Relaxed point defects in HfO2 (Fm-3m)

Each is one defect in a periodic cell, named by the atoms that it adds and removes. Nearby atoms may have rearranged, and its site needn't be the most stable one. Unless it was free, the lattice is the bulk crystal's, which may come from another functional.

N in place of one O atom (Hf20NO39, charge -1), loosely relaxed in r2SCAN:
60
Lattice="-2.5292 5.0584 7.5876 7.5876 5.0584 2.5292 -7.5876 5.0584 -2.5292" pbc="T T T"
Hf -7.526 5.079 -2.497
O -3.793 4.026 -1.262
N -6.315 6.169 -1.274
Hf -5.103 5.078 -0.05
Hf -2.526 2.529 0.006
Hf -2.512 7.588 -0.024
O -1.252 4.024 1.227
O -3.808 6.081 1.24
O -1.26 6.552 1.232
O -1.243 9.087 1.249
O -3.76 3.528 1.297
O 1.274 3.65 1.257
O 3.795 4.023 1.278
O 1.267 6.12 1.262
O -6.356 6.552 1.337
O 3.798 6.552 1.28
O -3.765 8.598 1.262
O 1.273 8.615 1.255
Hf 0.065 2.496 2.477
Hf -2.539 5.025 2.487
Hf 2.527 5.07 2.52
Hf -5.038 7.586 2.525
Hf -0.006 7.579 2.513
Hf -2.518 10.116 2.516
O -1.257 6.061 3.734
O -1.249 3.537 3.778
O 1.298 4.016 3.79
O 3.77 6.064 3.802
O -3.788 6.54 3.789
O 1.255 6.555 3.777
O 6.258 6.559 3.841
O -6.308 8.594 3.795
O -1.269 8.592 3.775
O -8.845 9.079 3.784
O -3.789 9.078 3.78
O 1.268 9.08 3.781
O -1.283 11.107 3.83
O -3.792 11.612 3.786
Hf -0.01 5.047 5.025
Hf -2.535 7.584 5.039
Hf -2.504 12.628 5.034
Hf 2.522 7.569 5.058
Hf -5.055 10.115 5.051
Hf 0.027 10.105 5.074
O -1.226 6.554 6.228
O -3.776 6.08 6.342
O 1.283 6.054 6.285
O -3.805 8.598 6.297
O 1.271 8.599 6.316
O -1.273 9.074 6.317
O 3.805 9.082 6.317
O -3.753 11.124 6.298
O -6.238 11.617 6.265
O -1.243 11.614 6.331
O 1.27 11.122 6.366
Hf -0.046 7.548 7.619
Hf -2.509 10.128 7.579
Hf 2.555 10.086 7.606
Hf 0.024 12.64 7.586
O 3.773 8.587 8.803

N in place of one O atom (Hf20NO39, charge +1), loosely relaxed in r2SCAN:
60
Lattice="-2.5292 5.0584 7.5876 7.5876 5.0584 2.5292 -7.5876 5.0584 -2.5292" pbc="T T T"
N -6.365 6.455 -1.292
O -3.677 6.092 -1.214
Hf -4.869 4.89 -0.081
Hf -2.488 2.5 0.032
Hf -2.531 7.582 0.035
Hf -0.059 5.097 0.073
Hf 0.028 10.089 0.084
O -6.439 6.146 0.178
O -1.317 3.65 1.23
O 1.354 8.956 1.224
O -3.774 3.949 1.325
O 1.202 4.032 1.299
O -1.36 6.153 1.269
O -3.936 6.483 1.296
O 1.24 6.524 1.347
O -1.212 8.662 1.304
O -3.749 9.063 1.307
O 3.723 3.562 1.364
Hf -0.093 2.683 2.54
Hf 2.52 5.074 2.513
Hf -2.482 10.101 2.543
Hf -2.582 5.106 2.578
Hf 0.029 7.618 2.596
Hf -4.99 7.697 2.576
O -6.437 6.535 3.369
O 3.714 6.533 3.672
O -3.754 11.202 3.744
O 1.283 3.574 3.826
O -1.252 4.047 3.765
O 6.254 6.161 3.84
O -1.283 6.551 3.81
O -8.864 8.653 3.766
O -3.786 8.679 3.85
O 1.267 8.77 3.85
O -1.29 9.059 3.827
O 1.249 6.148 3.856
O -3.829 6.158 3.853
O -6.321 9.06 3.855
O -1.146 11.602 3.928
Hf 0.005 5.067 5.111
Hf -2.525 7.57 5.121
Hf 2.534 7.591 5.067
Hf -4.983 10.129 5.056
Hf -2.507 12.638 5.075
Hf -0.091 10.039 5.189
O -1.279 6.125 6.35
O -6.261 8.59 6.333
O -1.19 8.641 6.325
O -3.726 9.053 6.323
O -3.76 11.59 6.32
O -3.806 6.494 6.365
O 1.291 6.527 6.371
O 3.824 8.659 6.356
O 1.301 9.05 6.388
O -1.262 11.161 6.452
Hf 0.035 7.578 7.637
Hf 2.59 10.054 7.627
Hf -0.017 12.602 7.55
O 1.184 11.13 8.639
O 3.733 9.019 8.912

N in place of one O atom (Hf20NO39, charge +3), loosely relaxed in r2SCAN:
60
Lattice="-2.5292 5.0584 7.5876 7.5876 5.0584 2.5292 -7.5876 5.0584 -2.5292" pbc="T T T"
O -4.995 6.565 -0.942
N -6.249 6.257 -0.343
Hf -2.451 2.447 -0.075
Hf -0.046 5.104 0.007
Hf -4.84 4.747 0.092
Hf -2.421 7.627 0.134
O -1.08 1.447 1.137
O 1.175 3.673 1.146
O -6.228 6.534 1.149
O -3.646 6.068 1.178
O -3.821 8.638 1.236
O 1.311 8.739 1.242
O -1.279 9.016 1.241
O -1.329 4.008 1.274
O 1.33 6.177 1.286
O -1.152 6.522 1.342
Hf -0.134 2.749 2.455
Hf 2.598 5.035 2.505
Hf -5 7.622 2.514
Hf -2.453 10.131 2.519
Hf -2.49 5.128 2.612
Hf 0.125 7.59 2.57
O 1.235 4.016 3.726
O 3.938 6.059 3.703
O -3.787 6.514 3.739
O -6.246 8.704 3.742
O -3.705 8.994 3.747
O -1.206 11.287 3.731
O -1.295 3.708 3.829
O 3.832 8.52 3.812
O -1.212 8.695 3.762
O -8.76 9.043 3.78
O 1.298 9.003 3.811
O -3.743 11.515 3.803
O -1.224 6.183 3.924
O 1.347 6.499 3.888
Hf -0.014 10.106 4.948
Hf -4.948 10.005 4.969
Hf -2.512 12.712 5.004
Hf 0.106 5.069 5.096
Hf -2.47 7.569 5.059
Hf 2.578 7.58 5.134
O -3.815 6.105 6.226
O 1.195 11.257 6.194
O -3.684 8.672 6.319
O 1.303 8.751 6.256
O -6.208 9.009 6.276
O 3.794 9.04 6.333
O -1.207 9.076 6.256
O -4.208 11.192 6.438
O -1.464 11.579 6.359
O -3.684 13.711 6.372
O 1.256 6.212 6.547
O -1.355 6.524 6.565
Hf -0.025 7.798 7.447
Hf 2.461 10.167 7.497
Hf -0.048 12.638 7.528
O 1.318 8.93 8.8
O 1.284 11.541 8.755
Hf 4.997 10.039 9.996

N in place of one O atom (Hf20NO39, atomic moments summing to 0.8 μB), relaxed in r2SCAN:
60
Lattice="-2.5292 5.0584 7.5876 7.5876 5.0584 2.5292 -7.5876 5.0584 -2.5292" pbc="T T T"
N -6.285 6.013 -1.307
O -3.772 4.035 -1.244
Hf -2.534 2.538 -0.017
Hf -5.027 5.063 0.043
Hf -2.527 7.597 0.01
O -1.24 6.569 1.224
O -1.281 9.091 1.244
O 1.253 3.396 1.257
O -3.769 3.557 1.281
O -1.249 4.036 1.274
O 1.268 6.029 1.258
O -3.768 6.107 1.26
O -6.312 6.565 1.292
O 3.786 6.567 1.267
O -3.808 8.625 1.252
O 1.269 8.618 1.255
Hf 2.531 5.044 2.542
Hf -2.527 5.055 2.527
Hf -5.059 7.604 2.543
Hf 0 7.585 2.521
Hf -2.528 10.13 2.521
Hf -0.042 2.504 2.573
O -1.24 6.092 3.737
O -1.282 3.565 3.802
O 1.242 4.034 3.785
O 3.781 6.085 3.786
O -3.78 6.569 3.779
O 1.27 6.567 3.777
O 6.288 6.568 3.793
O -6.333 8.624 3.798
O -1.26 8.624 3.775
O -8.88 9.092 3.78
O -3.796 9.101 3.783
O 1.279 9.088 3.794
O -1.252 11.144 3.788
Hf -2.53 7.606 5.033
Hf 2.535 7.584 5.045
Hf -0.027 5.069 5.052
Hf -5.059 10.13 5.068
Hf 0.02 10.121 5.065
Hf -2.539 12.643 5.074
O -1.247 6.571 6.228
O -3.812 6.105 6.305
O 1.269 6.083 6.307
O 3.805 6.569 6.306
O -3.781 8.621 6.318
O 1.281 8.622 6.302
O -1.241 9.093 6.326
O 3.796 9.102 6.322
O -3.733 11.138 6.29
O 1.278 11.154 6.328
O -6.228 11.63 6.285
O -1.234 11.627 6.311
Hf 0.032 7.544 7.549
Hf -2.53 10.097 7.574
Hf 2.517 10.109 7.582
Hf 0.004 12.65 7.586
O 3.76 8.619 8.83
O 1.231 9.095 8.826
Hf 5.012 10.128 10.081

N in place of one O atom (Hf20NO39, charge +2, atomic moments summing to 0.8 μB), loosely relaxed in r2SCAN:
60
Lattice="-2.5292 5.0584 7.5876 7.5876 5.0584 2.5292 -7.5876 5.0584 -2.5292" pbc="T T T"
O -3.748 3.506 -1.233
N -6.328 6.581 -1.056
Hf -4.844 4.864 -0.069
Hf -2.455 2.502 0.023
Hf -0.05 10.036 -0.012
Hf -0.058 5.102 0.097
Hf -2.571 7.552 0.054
O -6.412 6.184 0.26
O -1.31 3.652 1.249
O 1.333 9.068 1.196
O -3.745 3.926 1.321
O 1.224 4.043 1.295
O -1.359 6.154 1.317
O -3.956 6.466 1.282
O 1.23 6.577 1.327
O -6.343 8.636 1.334
O -1.234 8.65 1.274
O -3.775 9.046 1.306
O 3.751 3.553 1.353
Hf 2.526 5.075 2.497
Hf -2.487 10.112 2.512
Hf -0.153 2.719 2.612
Hf -2.596 5.097 2.585
Hf 0.012 7.627 2.608
Hf -4.995 7.704 2.594
O -6.43 6.511 3.395
O 3.777 6.504 3.691
O -1.294 4.068 3.797
O 1.271 6.144 3.829
O 6.337 6.146 3.828
O -3.83 6.167 3.84
O -8.872 8.646 3.753
O 1.292 8.779 3.84
O -1.273 9.069 3.791
O -3.745 11.194 3.756
O -1.248 6.56 3.886
O -3.768 8.681 3.857
O -6.314 9.051 3.872
O -1.171 11.603 3.925
Hf 2.564 7.565 5.023
Hf 0.017 5.076 5.125
Hf -2.536 7.585 5.119
Hf -4.973 10.122 5.062
Hf -2.545 12.627 5.076
Hf -0.115 10.045 5.188
O 1.311 6.523 6.325
O -1.208 8.639 6.31
O -3.744 9.047 6.348
O -6.251 11.14 6.324
O -3.789 11.586 6.343
O -3.786 6.471 6.35
O 3.779 8.655 6.352
O 1.244 9.026 6.412
O -1.283 11.163 6.443
O -1.226 6.122 6.484
Hf -0.023 12.617 7.544
Hf 0.092 7.593 7.559
Hf 2.564 10.063 7.597
O 1.181 11.125 8.643
O 3.75 9.013 8.879

One interstitial He atom (HeHf16O32), relaxed in r2SCAN with the lattice free:
49
Lattice="-5.0649 5.0649 5.0649 -5.0649 -5.0649 5.0649 5.0649 -5.0649 5.0649" pbc="T T T"
O 1.255 -1.277 1.277
Hf 0 -2.532 2.532
Hf -2.532 0 2.532
O -1.255 -3.788 3.788
O 1.271 -3.799 3.799
O 3.794 -3.799 3.799
O -3.798 -1.262 3.799
O -1.267 -1.262 3.799
O -3.798 1.262 3.799
O -1.267 1.262 3.799
He -2.532 -5.065 5.065
Hf 0.018 -5.065 5.065
Hf 5.047 -5.065 5.065
Hf -2.532 -2.514 5.065
Hf 2.532 -2.532 5.065
Hf -5.065 0 5.065
Hf 0 0 5.065
Hf -2.532 2.514 5.065
O -1.255 -6.342 6.342
O 1.271 -6.331 6.331
O 3.794 -6.331 6.331
O -3.81 -3.788 6.342
O -1.255 -3.788 6.342
O 1.271 -3.799 6.331
O 3.794 -3.799 6.331
O -3.798 -1.262 6.331
O -1.267 -1.262 6.331
O -3.798 1.262 6.331
O -1.267 1.262 6.331
Hf 0 -7.597 7.597
Hf -2.532 -5.065 7.615
Hf -5.065 -2.532 7.597
Hf 0 -2.532 7.597
Hf -2.532 0 7.597
O 1.255 -8.852 8.852
O -3.798 -6.331 8.868
O -1.267 -6.331 8.868
O -3.798 -3.799 8.868
O -1.267 -3.799 8.868
O -6.32 -1.277 8.852
O -3.794 -1.266 8.864
O -1.271 -1.266 8.864
O 1.255 -1.277 8.852
Hf -2.532 -2.532 10.13
O -3.798 -6.331 11.392
O -1.267 -6.331 11.392
O -3.798 -3.799 11.392
O -1.267 -3.799 11.392
Hf -2.532 -5.065 12.644

One interstitial K atom (Hf20KO40, charge +1), loosely relaxed in r2SCAN:
61
Lattice="-2.5292 5.0584 7.5876 7.5876 5.0584 2.5292 -7.5876 5.0584 -2.5292" pbc="T T T"
O -3.759 3.595 -1.25
O -6.278 6.451 -1.332
Hf -2.507 2.51 0.002
Hf -5.03 5.091 0.022
Hf -2.523 7.606 -0.025
O 1.221 3.938 1.146
O -6.436 5.975 1.224
O -3.806 6.54 1.216
O -1.224 8.625 1.19
O -1.296 3.581 1.307
O 3.737 3.568 1.315
O -3.81 4.019 1.264
O -1.272 6.109 1.258
O 1.229 6.444 1.332
O -3.728 9.081 1.291
O 3.759 6.105 1.354
O 1.311 9.015 1.374
Hf 0.042 2.435 2.302
Hf 2.502 4.93 2.511
Hf -2.481 5.034 2.517
Hf -0.027 7.614 2.474
Hf -4.826 7.66 2.539
Hf -2.54 10.237 2.538
K -7.6 7.585 2.57
O 1.443 3.461 3.56
O -1.519 11.719 3.6
O 6.378 6.09 3.729
O -3.674 6.167 3.739
O -1.28 9.089 3.686
O -6.322 9.252 3.718
O 1.397 6.081 3.79
O -1.172 6.624 3.806
O -3.754 8.726 3.829
O -3.924 11.232 3.821
O 3.887 6.569 3.853
O 1.214 8.545 3.859
O -1.351 4.149 3.961
O -6.011 6.762 4.058
Hf 0.042 5.327 5.022
Hf 2.563 7.582 5.013
Hf -0.026 9.843 5.027
Hf -2.777 12.735 5.005
Hf -2.561 7.54 5.058
Hf -5.067 10.085 5.087
O 1.164 6.684 6.241
O -1.223 8.498 6.218
O -1.345 6.011 6.285
O -3.839 6.536 6.282
O 3.716 8.735 6.277
O -3.769 9.047 6.335
O -6.307 11.175 6.287
O -3.764 11.571 6.342
O 1.243 9.158 6.396
O -1.078 10.965 6.418
O -1.556 13.459 6.633
Hf 0.024 7.61 7.608
Hf -2.536 10.14 7.557
Hf 2.515 10.243 7.553
Hf -2.514 15.05 7.556
Hf -0.028 12.577 7.831
O 3.693 9.07 8.801

One interstitial K atom (Hf20KO40, charge -1), loosely relaxed in r2SCAN:
61
Lattice="-2.5292 5.0584 7.5876 7.5876 5.0584 2.5292 -7.5876 5.0584 -2.5292" pbc="T T T"
O -6.307 6.455 -1.274
O -3.721 3.615 -1.223
Hf -2.519 2.475 -0.001
Hf -5.044 5.089 0.042
Hf -2.534 7.641 -0.008
O 1.237 3.959 1.115
O -1.328 3.611 1.236
O -3.769 6.507 1.192
O -1.204 8.614 1.214
O -3.689 9.087 1.245
O 3.73 3.559 1.299
O -3.835 4.008 1.301
O -6.355 5.956 1.32
O -1.234 6.115 1.3
O 1.248 6.452 1.264
O 3.81 6.093 1.373
O 1.296 9.022 1.401
Hf -0.028 2.509 2.347
Hf 2.5 4.942 2.497
Hf -2.479 5.025 2.514
K -7.591 7.587 2.541
Hf -4.869 7.607 2.498
Hf 0.006 7.576 2.465
Hf -2.553 10.232 2.556
O 1.505 3.434 3.521
O -1.548 11.749 3.55
O 6.317 6.086 3.693
O -1.285 9.118 3.707
O -1.195 4.167 3.817
O 1.359 6.062 3.768
O -3.647 6.152 3.76
O -1.168 6.662 3.849
O -3.794 8.721 3.809
O -6.411 9.239 3.79
O -3.944 11.21 3.819
O 3.849 6.565 3.859
O 1.205 8.517 3.875
O -6.03 6.713 4.052
Hf 0.019 5.336 5.042
Hf -2.583 7.595 5.043
Hf -0.011 9.839 5.047
Hf 2.59 7.608 5.061
Hf -5.099 10.083 5.078
Hf -2.722 12.657 5.086
O 1.171 6.678 6.247
O -1.196 8.493 6.222
O -1.337 6.029 6.324
O -3.826 6.55 6.265
O 3.792 8.722 6.308
O -3.747 9.051 6.287
O -1.249 10.988 6.252
O -6.357 11.174 6.274
O 1.279 9.141 6.389
O -3.83 11.553 6.387
O -1.537 13.508 6.62
Hf -2.55 10.141 7.546
Hf -0.006 7.568 7.638
Hf 2.545 10.23 7.553
Hf -2.505 15.061 7.594
Hf 0.037 12.638 7.778
O 3.682 9.08 8.857

One interstitial K atom (Hf20KO40, charge -3), loosely relaxed in r2SCAN:
61
Lattice="-2.5292 5.0584 7.5876 7.5876 5.0584 2.5292 -7.5876 5.0584 -2.5292" pbc="T T T"
O -6.33 6.313 -1.346
O -3.815 6.317 -1.271
O -3.77 3.793 -1.205
Hf -2.53 2.527 -0.004
Hf -5.072 5.119 0.026
Hf -2.53 7.589 -0.003
O -1.29 3.796 1.196
O 1.258 3.816 1.184
O -6.267 6.25 1.186
O -3.731 6.321 1.238
O -3.726 8.868 1.236
O -3.796 3.798 1.284
O 3.769 3.784 1.261
O -1.243 6.317 1.261
O 1.268 6.311 1.341
O 3.817 6.305 1.327
O -1.24 8.841 1.265
O 1.274 8.873 1.341
Hf -0.011 2.53 2.345
Hf -2.499 4.999 2.539
K -7.592 7.587 2.525
Hf -4.873 7.589 2.517
Hf -0.019 7.586 2.516
Hf -2.499 10.177 2.541
Hf 2.516 4.998 2.557
O 1.331 3.845 3.709
O -1.34 3.863 3.729
O 6.3 6.308 3.726
O -1.35 11.325 3.729
O -3.711 6.3 3.783
O 1.281 6.346 3.817
O 3.794 6.333 3.815
O -1.238 6.364 3.777
O -1.241 8.824 3.777
O 1.276 8.807 3.816
O -6.25 8.929 3.846
O -3.718 8.862 3.786
O -3.875 11.358 3.796
O -8.919 8.901 3.874
Hf 2.54 7.587 5.035
Hf -5.089 10.058 5.044
Hf 0.001 5.23 5.057
Hf -2.54 7.585 5.075
Hf -0.003 9.943 5.054
Hf -2.709 12.646 5.064
O -3.793 6.332 6.298
O -1.28 6.345 6.295
O 1.238 6.371 6.331
O -1.277 8.804 6.296
O 1.242 8.833 6.335
O -3.792 8.857 6.296
O 3.717 8.861 6.328
O -3.854 11.38 6.344
O -1.317 11.305 6.399
O 1.352 11.337 6.385
Hf 0.02 7.589 7.595
Hf -2.516 10.172 7.553
Hf 2.501 10.179 7.569
Hf -2.513 15.111 7.557
Hf 0.008 12.642 7.767
O 3.727 8.866 8.873

One interstitial K atom (Hf20KO40, charge -2, atomic moments summing to 1 μB), loosely relaxed in r2SCAN:
61
Lattice="-2.5292 5.0584 7.5876 7.5876 5.0584 2.5292 -7.5876 5.0584 -2.5292" pbc="T T T"
O -6.308 6.468 -1.281
O -3.74 3.605 -1.234
Hf -2.54 2.481 0
Hf -5.038 5.079 0.04
Hf -2.532 7.635 -0.007
Hf 0.028 10.025 0.013
O 1.24 3.982 1.129
O -1.326 3.6 1.219
O -3.746 6.511 1.206
O -1.202 8.609 1.219
O -3.686 9.086 1.241
O 3.74 3.559 1.29
O -3.825 4.003 1.291
O -6.302 5.967 1.314
O -1.229 6.106 1.289
O 1.257 6.47 1.294
O 3.811 6.087 1.372
O 1.287 9.037 1.39
Hf -0.029 2.519 2.351
Hf -2.486 5.034 2.506
Hf 2.494 4.964 2.52
K -7.575 7.586 2.524
Hf -4.88 7.595 2.503
Hf 0.001 7.573 2.49
Hf -2.548 10.209 2.559
O 1.529 3.426 3.499
O -1.525 11.702 3.559
O 6.302 6.087 3.691
O -1.266 9.105 3.704
O -1.219 4.126 3.774
O 1.332 6.039 3.799
O -3.669 6.131 3.766
O -1.212 6.632 3.821
O -3.765 8.706 3.801
O -6.345 9.2 3.782
O -3.924 11.197 3.814
O 3.822 6.56 3.853
O 1.227 8.521 3.855
O -6.04 6.682 4.055
Hf -0.008 9.898 5.046
Hf -0.014 5.277 5.069
Hf -2.571 7.591 5.051
Hf 2.562 7.595 5.066
Hf -5.105 10.098 5.07
Hf -2.694 12.663 5.077
O -1.349 6.077 6.331
O -3.837 6.562 6.264
O 1.194 6.648 6.296
O -1.242 8.544 6.254
O 3.774 8.703 6.307
O -3.77 9.067 6.285
O -1.258 11.052 6.297
O -6.352 11.171 6.293
O 1.261 9.127 6.387
O -3.824 11.575 6.378
O -1.493 13.594 6.576
Hf -2.547 10.138 7.537
Hf -0.014 7.587 7.624
Hf 2.531 10.207 7.556
Hf 0.017 12.63 7.755
O 3.695 9.089 8.866

One interstitial K atom (Hf20KO40, atomic moments summing to 1 μB), loosely relaxed in r2SCAN:
61
Lattice="-2.5292 5.0584 7.5876 7.5876 5.0584 2.5292 -7.5876 5.0584 -2.5292" pbc="T T T"
O -6.317 6.465 -1.262
O -3.73 3.613 -1.206
Hf -2.52 2.46 0
Hf -5.043 5.087 0.047
Hf -2.532 7.654 -0.007
Hf 0.021 10.002 0.01
O 1.224 3.964 1.126
O -1.32 3.607 1.222
O -3.751 6.51 1.201
O -1.202 8.616 1.217
O 3.729 3.561 1.298
O -3.836 4.012 1.311
O -6.332 5.95 1.348
O -1.223 6.11 1.3
O 1.261 6.46 1.25
O -3.695 9.081 1.255
O 3.801 6.098 1.365
O 1.309 9.029 1.393
Hf -0.033 2.517 2.34
Hf 2.505 4.945 2.496
Hf -2.476 5.029 2.513
K -7.591 7.587 2.539
Hf -4.862 7.594 2.488
Hf 0.014 7.574 2.464
Hf -2.552 10.231 2.548
O 1.515 3.422 3.52
O -1.548 11.764 3.537
O -3.657 6.148 3.748
O 6.327 6.093 3.696
O -1.295 9.12 3.708
O -1.173 4.171 3.797
O 1.353 6.057 3.759
O -1.172 6.667 3.846
O -3.808 8.712 3.798
O -6.439 9.242 3.816
O -3.931 11.205 3.831
O 3.845 6.563 3.861
O 1.206 8.511 3.872
O -6.029 6.725 4.06
Hf 0.016 5.348 5.044
Hf -2.582 7.597 5.039
Hf -0.01 9.826 5.045
Hf 2.588 7.609 5.064
Hf -5.102 10.087 5.079
Hf -2.727 12.644 5.095
O -1.198 8.491 6.227
O -1.278 10.985 6.215
O -1.336 6.029 6.335
O -3.825 6.549 6.261
O 1.177 6.68 6.25
O 3.803 8.711 6.318
O -3.748 9.055 6.279
O -6.367 11.17 6.275
O 1.288 9.142 6.388
O -3.848 11.557 6.378
O -1.542 13.498 6.62
Hf -2.547 10.143 7.54
Hf -0.011 7.568 7.639
Hf 2.548 10.23 7.558
Hf 0.043 12.649 7.789
O 3.689 9.075 8.847

One O vacancy (Hf27O53), relaxed in r2SCAN:
80
Lattice="7.5876 0 -7.5876 -7.5876 -7.5876 0 0 7.5876 -7.5876" pbc="T T T"
Hf 0.02 0.02 -15.155
Hf 2.509 2.509 -15.155
O 3.802 3.802 -13.901
O 6.315 6.315 -13.901
Hf 2.509 0.02 -12.666
Hf 0.02 2.509 -12.666
Hf 5.058 2.534 -12.641
Hf 2.534 5.058 -12.641
Hf 7.583 5.059 -12.641
Hf 5.059 7.583 -12.641
O 1.265 1.265 -11.455
O -1.275 -1.275 -11.371
O 1.255 -1.273 -11.373
O -1.273 1.255 -11.373
O 3.802 1.274 -11.373
O 1.274 3.802 -11.373
O 3.804 3.804 -11.371
O 6.329 3.788 -11.387
O 3.788 6.329 -11.387
Hf -0.005 -0.005 -10.118
Hf 2.534 2.534 -10.118
Hf 7.583 2.534 -10.116
Hf 5.058 5.058 -10.117
Hf 2.534 7.583 -10.116
O -1.275 -3.784 -8.862
O 1.255 -3.786 -8.86
O -3.784 -1.275 -8.862
O -3.786 1.255 -8.86
O 1.265 1.265 -8.89
O 6.315 1.274 -8.86
O 1.274 6.315 -8.86
O -1.259 -1.259 -8.846
O 1.265 -1.257 -8.845
O 3.788 -1.259 -8.847
O -1.257 1.265 -8.845
O 3.786 1.264 -8.845
O -1.259 3.788 -8.847
O 1.264 3.786 -8.845
O 3.788 3.788 -8.846
Hf -0.005 -2.53 -7.592
Hf -2.53 -0.005 -7.592
Hf 2.536 -0.007 -7.595
Hf -0.007 2.536 -7.595
Hf 5.059 2.534 -7.592
Hf 2.534 5.059 -7.592
O -1.191 -6.323 -6.323
O 1.265 -3.868 -6.323
O -3.801 -3.801 -6.323
O -1.273 -3.786 -6.333
O -3.786 -1.273 -6.333
O -1.257 -1.257 -6.323
O 1.265 -1.302 -6.323
O 3.786 -1.257 -6.323
O -6.323 -1.191 -6.323
O -3.868 1.265 -6.323
O -1.302 1.265 -6.323
O 1.265 1.265 -6.323
O 3.832 1.265 -6.323
O -1.257 3.786 -6.323
O 1.265 3.832 -6.323
Hf -5.051 -5.051 -5.051
Hf -2.529 -2.529 -5.055
Hf -0.007 -0.007 -5.051
O -3.801 -6.323 -3.801
O -6.323 -3.801 -3.801
O -3.799 -3.799 -3.799
O -1.271 -3.788 -3.788
O -3.788 -1.271 -3.788
O -1.259 -1.259 -3.799
O 1.264 -1.257 -3.801
O -1.257 1.264 -3.801
O 1.265 1.265 -3.756
Hf -2.529 -5.055 -2.529
Hf -5.055 -2.529 -2.529
Hf -0.003 -2.529 -2.529
Hf -2.529 -0.003 -2.529
O -3.788 -3.788 -1.271
O -1.271 -1.271 -1.271
O -6.323 -6.323 -1.191
Hf -2.529 -2.529 -0.003
